Relaxed surfaces of Ti (P63/mmc)

Miller indices refer to the conventional cell with roughly a = 2.9 Å, c = 4.7 Å. A slab's termination, or an adsorbate's site, needn't be the most stable one. Unless it was free, the lattice is the bulk crystal's, which may come from another functional.

A (0001) slab (Ti4), relaxed in r2SCAN:
4
Lattice="2.9355 0 0 -1.4678 2.5422 0 0 0 21.6564" pbc="T T F"
Ti 1.468 0.847 7.456
Ti 0 1.695 9.602
Ti 1.468 0.847 12.055
Ti 0 1.695 14.2

A (0001) slab with OH added as an adsorbate (HOTi12), relaxed in r2SCAN with the first 6 atoms held:
14
Lattice="0 5.0845 0 -4.4033 2.5422 0 0 0 21.6564" pbc="T T F"
Ti -1.468 0.847 6.206
Ti -2.936 3.39 6.206
Ti 0 3.39 6.206
Ti -2.936 1.695 8.352
Ti 0 1.695 8.352
Ti -1.468 4.237 8.352
Ti -2.938 3.376 10.795
Ti -4.401 5.949 10.798
Ti -1.473 5.926 10.796
Ti -0.001 1.691 12.954
Ti -1.474 4.228 12.965
Ti -2.932 6.771 12.973
O -0.003 5.078 14.166
H -0.01 5.085 15.128

A (0001) slab with OH added as an adsorbate (HOTi12), relaxed in r2SCAN with the first 6 atoms held:
14
Lattice="0 5.0845 0 -4.4033 2.5422 0 0 0 21.6564" pbc="T T F"
Ti -1.468 0.847 6.206
Ti -2.936 3.39 6.206
Ti 0 3.39 6.206
Ti -2.936 1.695 8.352
Ti 0 1.695 8.352
Ti -1.468 4.237 8.352
Ti -2.934 3.392 10.796
Ti -0.003 3.392 10.812
Ti -1.468 5.931 10.778
Ti -2.896 1.685 12.981
Ti -0.029 1.666 12.981
Ti -1.483 4.28 12.986
O -1.466 0.852 14.249
H -1.466 0.854 15.21
